Relaxed structures: R3c BiFeO3(11-20) on P31c Si3N4(10-10)

1 cell of BiFeO3(11-20) on 1 of Si3N4(10-10), with [1-10-1] along [0001]; the film is strained by +0.5% and −1.8% in the plane and +0.6% along its normal. The learned potential PET-MAD placed the film on the substrate, for up to three pairs of terminations. DFT then relaxed up to 6 Å on each side of the interface, with the rest of the substrate held and the rest of the film rigid, and the same atoms of each slab alone.

The interface (14 Bi, 14 Fe, 48 N, 42 O and 36 Si atoms), relaxed in r2SCAN+rVV10:
154
Lattice="5.6136 0 0 0 7.7442 0 0 0 53.76" pbc="T T F"
N 0.843 6.242 7.028
N 1.518 1.291 7.211
N 2.784 3.973 7.609
Si 0.678 0.008 7.719
Si 1.839 5.329 7.911
Si 1.753 2.566 8.22
Si 4.159 3.574 8.878
N 0.137 2.799 9.115
N 5.445 0 9.261
N 3.015 2.407 9.418
N 1.544 5.553 9.584
N 4.273 5.07 9.783
Si 5.596 6.179 10.038
Si 5.58 1.431 10.306
Si 2.796 5.232 10.701
Si 2.785 2.238 11.068
N 1.443 1.181 11.28
N 4.348 1.651 11.567
N 2.494 3.848 11.672
N 0.181 6.541 11.726
N 2.994 6.516 11.82
Si 1.587 7.454 12.182
Si 4.447 6.429 12.768
Si 4.447 1.629 13.311
Si 2.806 4.094 13.339
N 4.337 4.9 13.584
N 1.644 0 13.889
N 4.45 0 13.889
N 0.218 2.452 13.91
N 3.025 2.452 13.868
N 1.53 4.9 14.194
Si 5.612 4.094 14.439
Si 1.64 1.629 14.467
Si 1.64 6.429 15.01
Si 4.447 7.431 15.589
N 0.218 6.5 16.002
N 3.025 6.536 16.023
N 5.298 3.872 16.125
N 1.53 1.687 16.2
N 4.337 1.158 16.505
Si 5.612 2.301 16.776
Si 5.612 5.221 17.16
Si 2.806 1.349 17.325
Si 2.806 6.173 17.709
N 1.53 5.03 17.98
N 4.337 5.559 18.285
N 2.491 0 18.36
N 3.025 2.628 18.483
N 0.218 2.664 18.462
Si 1.64 3.558 18.896
Si 4.447 2.557 19.474
Si 2.806 0.222 20.046
Si 4.447 5.501 20.018
N 4.337 1.028 20.291
N 1.644 3.872 20.596
N 4.45 3.872 20.596
N 0.218 6.324 20.617
N 3.025 6.324 20.575
N 1.53 1.028 20.901
Si 5.612 0.222 21.145
Si 1.64 5.501 21.174
Si 1.653 2.554 21.715
Si 4.452 3.545 22.295
N 0.237 2.634 22.708
N 3.042 2.625 22.726
N 5.296 0.007 22.838
N 1.506 5.56 22.889
N 4.318 5.027 23.194
Si 5.593 6.17 23.473
Si 0.025 1.359 23.868
Si 2.782 5.235 23.994
Si 2.816 2.276 24.424
N 1.53 1.136 24.724
N 4.399 1.765 25
N 2.437 3.872 24.996
N 2.989 6.52 25.13
N 0.189 6.473 25.173
Si 1.597 7.394 25.642
Si 4.384 6.422 26.145
Si 4.425 1.641 26.741
Si 2.724 4 26.66
N 2.999 2.42 27.143
N 4.091 4.997 27.12
N 4.378 7.739 27.23
O 1.577 7.519 27.283
O 1.552 4.607 27.651
O 5.564 2.279 27.771
Fe 5.482 4.167 28.476
Fe 0.143 7.704 28.552
Bi 2.99 6.064 28.902
Bi 2.334 2.193 29.192
O 5.299 5.999 29.251
O 3.41 4.015 29.988
O 0.765 0.581 30.214
O 3.602 0.562 30.337
O 0.579 3.681 30.271
O 1.911 6.011 31.281
Bi 5.27 1.929 31.575
Fe 2.234 4.064 31.639
Bi 5.356 5.844 31.631
Fe 2.234 0.166 31.653
O 1.937 2.155 32.049
O 0.382 7.739 32.765
O 3.545 4.447 32.972
O 0.726 4.425 33.073
O 3.213 0.053 33.298
O 4.717 2.131 34.073
Fe 5 0.142 34.442
Bi 2.47 1.884 34.45
Fe 4.998 4.013 34.446
Bi 2.47 5.758 34.438
O 4.715 6.003 34.813
O 3.212 3.924 35.589
O 0.773 0.529 35.736
O 3.578 0.528 35.948
O 0.406 3.925 36.094
O 1.91 6.003 36.869
Fe 2.192 0.141 37.243
Bi 5.277 1.886 37.234
Fe 2.193 4.015 37.238
Bi 5.277 5.756 37.246
O 1.909 2.131 37.609
O 0.405 0.052 38.385
O 3.58 4.401 38.532
O 0.771 4.4 38.744
O 3.213 0.053 38.89
O 4.717 2.131 39.665
Fe 5 0.142 40.034
Bi 2.47 1.884 40.042
Fe 4.998 4.013 40.039
Bi 2.47 5.758 40.031
O 4.715 6.003 40.405
O 3.212 3.924 41.181
O 0.773 0.529 41.328
O 3.578 0.558 41.534
O 0.439 3.907 41.651
O 1.993 6.057 42.356
Bi 5.38 5.9 42.672
Bi 5.34 1.933 42.804
Fe 2.314 0.158 42.923
Fe 2.263 4.016 42.853
O 1.917 2.127 43.245
O 0.546 7.707 43.963
O 0.865 4.691 44.148
O 3.519 4.374 44.273
O 3.377 7.569 44.535
O 5.286 2.302 45.151
Fe 5.284 4.128 45.501
Fe 5.006 7.505 45.497
Bi 2.424 5.639 45.678
Bi 1.663 1.848 45.92
O 4.623 5.73 46.19
O 1.24 3.849 46.639
O 0.471 0.36 46.816

The strained slab of R3c BiFeO3(11-20) alone (14 Bi, 14 Fe and 42 O atoms), relaxed in r2SCAN+rVV10:
70
Lattice="5.6136 0 0 0 7.7442 0 0 0 33.6" pbc="T T F"
O 1.187 0.032 7.361
O 0.82 4.124 7.351
O 4.584 1.994 7.838
Bi 1.767 5.829 8.201
Bi 2.384 1.874 8.336
Fe 5.207 0.271 8.424
Fe 5.015 3.794 8.484
O 5.251 6.067 8.769
O 3.295 3.758 9.498
O 3.481 0.497 9.708
O 0.782 0.819 9.819
O 0.431 3.776 10.119
O 1.841 6.011 10.681
Fe 2.243 4.016 11.104
Fe 2.21 0.155 11.168
Bi 5.276 5.799 11.212
Bi 5.285 1.979 11.306
O 1.898 2.154 11.698
O 0.407 7.713 12.347
O 3.533 4.453 12.481
O 0.737 4.474 12.691
O 3.205 0.051 12.861
O 4.708 2.129 13.636
Fe 4.991 0.141 14.004
Bi 2.462 1.882 14.013
Fe 4.99 4.011 14.009
Bi 2.462 5.757 14.001
O 4.707 6.002 14.375
O 3.204 3.922 15.152
O 0.765 0.527 15.299
O 3.57 0.526 15.511
O 0.398 3.923 15.657
O 1.901 6.001 16.432
Fe 2.183 0.139 16.805
Bi 5.269 1.885 16.797
Fe 2.185 4.013 16.8
Bi 5.269 5.754 16.809
O 1.9 2.13 17.172
O 0.397 0.05 17.948
O 3.572 4.399 18.095
O 0.763 4.398 18.307
O 3.205 0.051 18.453
O 4.708 2.129 19.228
Fe 4.991 0.141 19.597
Bi 2.462 1.882 19.605
Fe 4.99 4.011 19.601
Bi 2.462 5.757 19.593
O 4.707 6.002 19.968
O 3.204 3.922 20.744
O 0.765 0.527 20.891
O 3.569 0.557 21.097
O 0.43 3.905 21.214
O 1.984 6.055 21.919
Bi 5.372 5.898 22.234
Bi 5.332 1.932 22.367
Fe 2.255 4.014 22.416
Fe 2.306 0.156 22.486
O 1.909 2.125 22.808
O 0.538 7.706 23.526
O 0.856 4.689 23.711
O 3.511 4.372 23.836
O 3.369 7.567 24.098
O 5.278 2.301 24.714
Fe 5.276 4.127 25.064
Fe 4.997 7.503 25.06
Bi 2.416 5.637 25.241
Bi 1.655 1.847 25.483
O 4.614 5.728 25.753
O 1.232 3.848 26.201
O 0.462 0.358 26.379

The interface (14 Bi, 14 Fe, 48 N, 42 O and 36 Si atoms), relaxed in r2SCAN+rVV10:
154
Lattice="5.6136 0 0 0 7.7442 0 0 0 53.76" pbc="T T F"
N 0.843 6.242 6.977
N 1.518 1.291 7.16
N 2.784 3.973 7.558
Si 0.678 0.008 7.668
Si 1.839 5.329 7.86
Si 1.753 2.566 8.169
Si 4.159 3.574 8.827
N 0.137 2.799 9.065
N 5.445 0 9.211
N 3.015 2.407 9.367
N 1.544 5.553 9.534
N 4.273 5.07 9.732
Si 5.596 6.179 9.988
Si 5.58 1.431 10.255
Si 2.796 5.232 10.651
Si 2.785 2.238 11.017
N 1.443 1.181 11.229
N 4.348 1.651 11.517
N 2.494 3.848 11.621
N 0.181 6.541 11.675
N 2.994 6.516 11.77
Si 1.587 7.454 12.132
Si 4.447 6.429 12.717
Si 4.447 1.629 13.26
Si 2.806 4.094 13.289
N 4.337 4.9 13.533
N 1.644 0 13.838
N 4.45 0 13.838
N 3.025 2.452 13.818
N 0.218 2.452 13.86
N 1.53 4.9 14.144
Si 1.64 1.629 14.417
Si 5.612 4.094 14.388
Si 1.64 6.429 14.96
Si 4.447 7.431 15.538
N 0.218 6.5 15.951
N 3.025 6.536 15.972
N 1.53 1.687 16.149
N 5.298 3.872 16.074
N 4.337 1.158 16.454
Si 5.612 2.301 16.725
Si 5.612 5.221 17.109
Si 2.806 1.349 17.275
Si 2.806 6.173 17.659
N 1.53 5.03 17.929
N 4.337 5.559 18.234
N 2.491 0 18.31
N 3.025 2.628 18.432
N 0.218 2.664 18.411
Si 1.64 3.558 18.846
Si 4.447 2.557 19.424
Si 2.806 0.222 19.996
Si 4.447 5.501 19.967
N 4.337 1.028 20.24
N 1.644 3.872 20.545
N 4.45 3.872 20.545
N 3.025 6.324 20.524
N 0.218 6.324 20.566
N 1.53 1.028 20.85
Si 5.612 0.222 21.095
Si 1.64 5.501 21.123
Si 1.66 2.554 21.662
Si 4.455 3.547 22.242
N 0.245 2.64 22.655
N 3.053 2.615 22.67
N 5.294 0.01 22.791
N 1.501 5.576 22.84
N 4.316 5.031 23.141
Si 5.585 6.174 23.434
Si 0.032 1.365 23.809
Si 2.782 5.25 23.936
Si 2.826 2.276 24.369
N 1.533 1.14 24.669
N 4.417 1.772 24.95
N 2.426 3.876 24.912
N 0.164 6.476 25.142
N 2.977 6.525 25.089
Si 1.581 7.401 25.584
Si 4.358 6.426 26.138
Si 2.685 4 26.572
Si 4.441 1.63 26.686
N 3.008 2.428 27.033
N 3.986 5.02 27.095
N 4.362 0.009 27.202
O 1.534 7.573 27.222
O 1.419 4.475 27.541
O 5.538 2.276 27.785
Fe 5.11 4.135 28.509
Bi 2.228 6.133 28.695
Bi 2.037 2.077 28.915
Fe 5.148 7.695 28.92
O 5.524 5.883 29.194
O 3.715 3.548 29.886
O 0.971 0.306 30.119
O 0.802 3.595 30.227
O 3.825 0.324 30.251
O 2.551 5.865 31.236
Bi 4.761 2.292 31.45
Fe 2.172 3.997 31.518
Fe 2.202 0.127 31.565
Bi 4.75 6.073 31.642
O 2.515 2.042 31.926
O 4.077 4.135 32.648
O 0.878 7.424 32.903
O 3.687 7.465 33.038
O 1.234 4.097 33.209
O 5.345 2.019 33.984
Bi 1.977 6.136 34.349
Fe 5.063 0.137 34.357
Bi 1.978 2.267 34.361
Fe 5.061 4.008 34.353
O 5.346 5.891 34.724
O 1.236 0.226 35.5
O 3.674 3.621 35.647
O 0.87 3.622 35.859
O 4.041 0.225 36.005
O 2.538 5.892 36.78
Fe 2.255 0.136 37.149
Bi 4.784 2.264 37.145
Fe 2.256 4.009 37.154
Bi 4.785 6.139 37.157
O 2.539 2.019 37.52
O 4.043 4.098 38.296
O 0.868 7.493 38.443
O 3.676 7.494 38.655
O 1.234 4.097 38.801
O 5.345 2.019 39.576
Fe 5.063 0.137 39.95
Fe 5.061 4.008 39.945
Bi 1.977 6.136 39.941
Bi 1.978 2.267 39.953
O 5.346 5.891 40.316
O 1.236 0.226 41.092
O 3.674 3.621 41.239
O 0.873 3.618 41.417
O 4.022 0.206 41.575
O 2.55 5.851 42.302
Bi 4.742 6.016 42.64
Fe 2.282 0.127 42.722
Bi 4.739 2.218 42.678
Fe 2.223 3.977 42.756
O 2.528 2.009 43.078
O 3.987 4.1 43.923
O 0.932 7.305 43.95
O 3.615 7.406 44.235
O 1.204 4.271 44.319
O 5.326 1.925 44.955
Fe 5.161 0.064 45.249
Fe 5.175 4.165 45.357
Bi 1.872 6.174 45.614
Bi 1.696 2.243 45.84
O 5.267 5.981 45.853
O 1.039 0.296 46.525
O 0.453 3.563 46.857

The strained slab of R3c BiFeO3(11-20) alone (14 Bi, 14 Fe and 42 O atoms), relaxed in r2SCAN+rVV10:
70
Lattice="5.6136 0 0 0 7.7442 0 0 0 33.6" pbc="T T F"
O 0.634 7.423 7.062
O 1.113 4.138 7.391
O 5.203 2.068 8.003
Bi 1.747 6.044 8.13
Bi 1.877 2.277 8.32
Fe 5.177 0.25 8.497
Fe 5.104 3.893 8.614
O 5.317 5.809 8.925
O 3.534 3.478 9.637
O 1.109 0.466 9.659
O 3.942 0.227 10.005
O 0.832 3.41 9.968
O 2.466 5.855 10.816
Fe 2.173 0.095 11.169
Fe 2.219 3.987 11.214
Bi 4.691 6.11 11.218
Bi 4.686 2.122 11.284
O 2.505 1.979 11.67
O 4 4.089 12.324
O 0.829 7.429 12.509
O 3.634 7.471 12.707
O 1.193 4.076 12.859
O 5.303 1.999 13.634
Fe 5.021 0.116 14.007
Bi 1.936 2.246 14.011
Fe 5.02 3.987 14.003
Bi 1.936 6.115 13.999
O 5.304 5.87 14.374
O 1.194 0.205 15.15
O 3.633 3.6 15.297
O 0.828 3.601 15.509
O 3.999 0.204 15.655
O 2.496 5.871 16.43
Fe 2.213 0.115 16.799
Bi 4.742 2.243 16.795
Fe 2.214 3.988 16.803
Bi 4.743 6.118 16.807
O 2.498 1.998 17.17
O 4.001 4.077 17.946
O 0.826 7.472 18.093
O 3.635 7.473 18.305
O 1.193 4.076 18.451
O 5.303 1.999 19.226
Fe 5.021 0.116 19.6
Bi 1.936 2.246 19.603
Fe 5.02 3.987 19.595
Bi 1.936 6.115 19.591
O 5.304 5.87 19.966
O 1.194 0.205 20.742
O 3.633 3.6 20.889
O 0.831 3.597 21.067
O 3.98 0.186 21.225
O 2.509 5.83 21.952
Bi 4.697 2.197 22.328
Bi 4.7 5.995 22.29
Fe 2.24 0.106 22.372
Fe 2.181 3.956 22.406
O 2.486 1.988 22.728
O 3.945 4.079 23.573
O 0.891 7.284 23.599
O 3.573 7.385 23.885
O 1.163 4.25 23.97
O 5.285 1.904 24.605
Fe 5.12 0.043 24.899
Fe 5.133 4.144 25.007
Bi 1.83 6.152 25.264
Bi 1.655 2.221 25.491
O 5.225 5.96 25.503
O 0.997 0.275 26.175
O 0.411 3.542 26.507

The interface (14 Bi, 14 Fe, 48 N, 42 O and 36 Si atoms), relaxed in r2SCAN+rVV10:
154
Lattice="5.6136 0 0 0 7.7442 0 0 0 53.76" pbc="T T F"
N 0.843 6.242 7.004
N 1.518 1.291 7.187
N 2.784 3.973 7.585
Si 0.678 0.008 7.695
Si 1.839 5.329 7.887
Si 1.753 2.566 8.197
Si 4.159 3.574 8.854
N 0.137 2.799 9.092
N 5.445 0 9.238
N 3.015 2.407 9.394
N 1.544 5.553 9.561
N 4.273 5.07 9.759
Si 5.596 6.179 10.015
Si 5.58 1.431 10.283
Si 2.796 5.232 10.678
Si 2.785 2.238 11.044
N 1.443 1.181 11.256
N 4.348 1.651 11.543
N 2.494 3.848 11.648
N 0.181 6.541 11.702
N 2.994 6.516 11.797
Si 1.587 7.454 12.159
Si 4.447 6.429 12.744
Si 4.447 1.629 13.287
Si 2.806 4.094 13.316
N 4.337 4.9 13.56
N 3.025 2.452 13.844
N 1.644 0 13.866
N 4.45 0 13.866
N 0.218 2.452 13.886
N 1.53 4.9 14.171
Si 1.64 1.629 14.444
Si 5.612 4.094 14.415
Si 1.64 6.429 14.987
Si 4.447 7.431 15.565
N 0.218 6.5 15.978
N 3.025 6.536 15.999
N 5.298 3.872 16.101
N 1.53 1.687 16.176
N 4.337 1.158 16.482
Si 5.612 2.301 16.752
Si 5.612 5.221 17.136
Si 2.806 1.349 17.302
Si 2.806 6.173 17.686
N 1.53 5.03 17.956
N 2.491 0 18.337
N 4.337 5.559 18.261
N 0.218 2.664 18.438
N 3.025 2.628 18.459
Si 1.64 3.558 18.873
Si 4.447 2.557 19.451
Si 2.806 0.222 20.023
Si 4.447 5.501 19.994
N 4.337 1.028 20.267
N 1.644 3.872 20.572
N 4.45 3.872 20.572
N 0.218 6.324 20.593
N 3.025 6.324 20.551
N 1.53 1.028 20.877
Si 5.612 0.222 21.122
Si 1.64 5.501 21.15
Si 1.632 2.559 21.694
Si 4.435 3.553 22.271
N 0.21 2.628 22.683
N 3.002 2.676 22.725
N 5.296 0.009 22.809
N 1.515 5.536 22.87
N 4.322 5.024 23.175
Si 5.602 6.167 23.43
Si 5.605 1.361 23.85
Si 2.795 5.234 23.996
Si 2.772 2.332 24.416
N 1.504 1.179 24.711
N 4.338 1.772 24.969
N 2.47 3.909 25.088
N 0.228 6.501 25.105
N 3.042 6.57 25.051
Si 1.633 7.404 25.565
Si 4.44 6.475 26.08
Si 4.41 1.658 26.686
Si 2.836 4.102 26.765
N 4.207 5.114 27.083
N 4.379 0.011 27.199
O 1.649 7.447 27.192
N 3.134 2.546 27.357
O 0.144 2.207 27.491
O 1.809 4.862 27.811
Fe 3.056 6.431 28.506
Bi 0.324 0.346 28.811
Bi 5.558 4.161 28.765
Fe 2.864 2.145 29.192
O 2.662 0.335 29.453
O 4.339 5.985 29.866
O 1.386 2.766 30.151
O 4.247 2.586 30.297
O 1.477 5.953 30.529
O 0.08 0.339 31.428
Fe 5.306 6.111 31.551
Fe 5.411 2.213 31.741
Bi 2.284 0.022 31.783
Bi 2.234 4.122 31.753
O 0.058 4.217 32.072
O 1.547 2.128 32.847
O 4.009 6.452 32.97
O 1.193 6.419 33.226
O 4.359 2.097 33.353
O 2.856 4.175 34.128
Bi 5.102 0.059 34.493
Fe 2.573 2.187 34.497
Bi 5.103 3.928 34.505
Fe 2.574 6.058 34.502
O 2.857 0.304 34.868
O 4.361 5.969 35.644
O 1.186 2.574 35.791
O 3.995 2.572 36.003
O 1.553 5.969 36.149
O 0.049 0.303 36.924
Bi 2.296 0.056 37.301
Fe 5.381 2.186 37.298
Bi 2.296 3.931 37.289
Fe 5.38 6.059 37.293
O 0.051 4.176 37.664
O 1.554 2.096 38.44
O 3.993 6.446 38.587
O 1.188 6.445 38.799
O 4.359 2.097 38.945
O 2.856 4.175 39.721
Bi 5.102 0.059 40.086
Fe 2.573 2.187 40.089
Bi 5.103 3.928 40.097
Fe 2.574 6.058 40.094
O 2.858 0.304 40.46
O 4.361 5.969 41.236
O 1.186 2.574 41.383
O 3.999 2.589 41.553
O 1.563 5.929 41.746
O 0.027 0.256 42.48
Bi 2.264 3.876 42.829
Bi 2.297 0.054 42.891
Fe 5.349 2.119 42.867
Fe 5.357 6.097 42.9
O 0.037 4.231 43.255
O 1.422 2.068 43.922
O 3.915 6.492 44.14
O 4.254 2.131 44.384
O 1.182 6.528 44.468
Bi 4.888 3.924 45.516
O 2.561 4.016 45.526
Fe 2.554 5.934 45.53
Fe 1.878 2.247 45.749
Bi 4.725 0.213 45.934
O 2.758 0.79 46.3
O 0.285 2.416 46.653
O 3.824 6.133 46.792

The strained slab of R3c BiFeO3(11-20) alone (14 Bi, 14 Fe and 42 O atoms), relaxed in r2SCAN+rVV10:
70
Lattice="5.6136 0 0 0 7.7442 0 0 0 32" pbc="T T F"
O 4.065 2.183 6.515
O 0.397 6.214 6.667
O 2.725 4.381 7.161
Bi 4.84 4.047 7.423
Fe 2.595 2.192 7.646
Fe 2.032 6.079 7.555
Bi 4.94 0.073 7.689
O 2.575 0.214 7.709
O 1.129 2.686 8.827
O 4.179 6.008 8.799
O 3.878 2.637 9.131
O 1.4 5.916 9.353
O 5.588 0.34 9.938
Bi 2.209 0.038 10.441
Fe 5.31 2.227 10.38
Bi 2.216 3.929 10.352
Fe 5.265 6.03 10.377
O 5.582 4.173 10.834
O 1.506 2.032 11.524
O 3.933 6.526 11.703
O 1.129 6.547 11.915
O 4.319 2.096 12.06
O 2.816 4.174 12.835
Bi 5.062 0.058 13.2
Fe 2.532 2.186 13.204
Bi 5.062 3.927 13.212
Fe 2.534 6.056 13.209
O 2.817 0.302 13.575
O 4.32 5.967 14.351
O 1.145 2.572 14.498
O 3.954 2.571 14.71
O 1.512 5.968 14.856
O 0.009 0.302 15.631
Bi 2.255 0.055 16.008
Fe 5.34 2.184 16.005
Bi 2.255 3.93 15.996
Fe 5.339 6.058 16
O 0.01 4.174 16.371
O 1.514 2.095 17.147
O 3.952 6.444 17.294
O 1.147 6.443 17.506
O 4.319 2.096 17.652
O 2.816 4.174 18.428
Bi 5.062 0.058 18.793
Fe 2.532 2.186 18.796
Bi 5.062 3.927 18.804
Fe 2.534 6.056 18.801
O 2.817 0.302 19.167
O 4.32 5.967 19.943
O 1.145 2.572 20.09
O 3.959 2.588 20.261
O 1.522 5.927 20.453
O 5.6 0.255 21.187
Bi 2.223 3.875 21.536
Bi 2.256 0.053 21.598
Fe 5.308 2.118 21.574
Fe 5.316 6.096 21.607
O 5.61 4.23 21.962
O 1.381 2.067 22.628
O 3.874 6.491 22.847
O 4.214 2.13 23.091
O 1.142 6.527 23.175
Bi 4.848 3.922 24.223
O 2.521 4.015 24.233
Fe 2.514 5.933 24.237
Fe 1.837 2.246 24.456
Bi 4.685 0.212 24.641
O 2.717 0.789 25.007
O 0.244 2.414 25.36
O 3.783 6.132 25.499
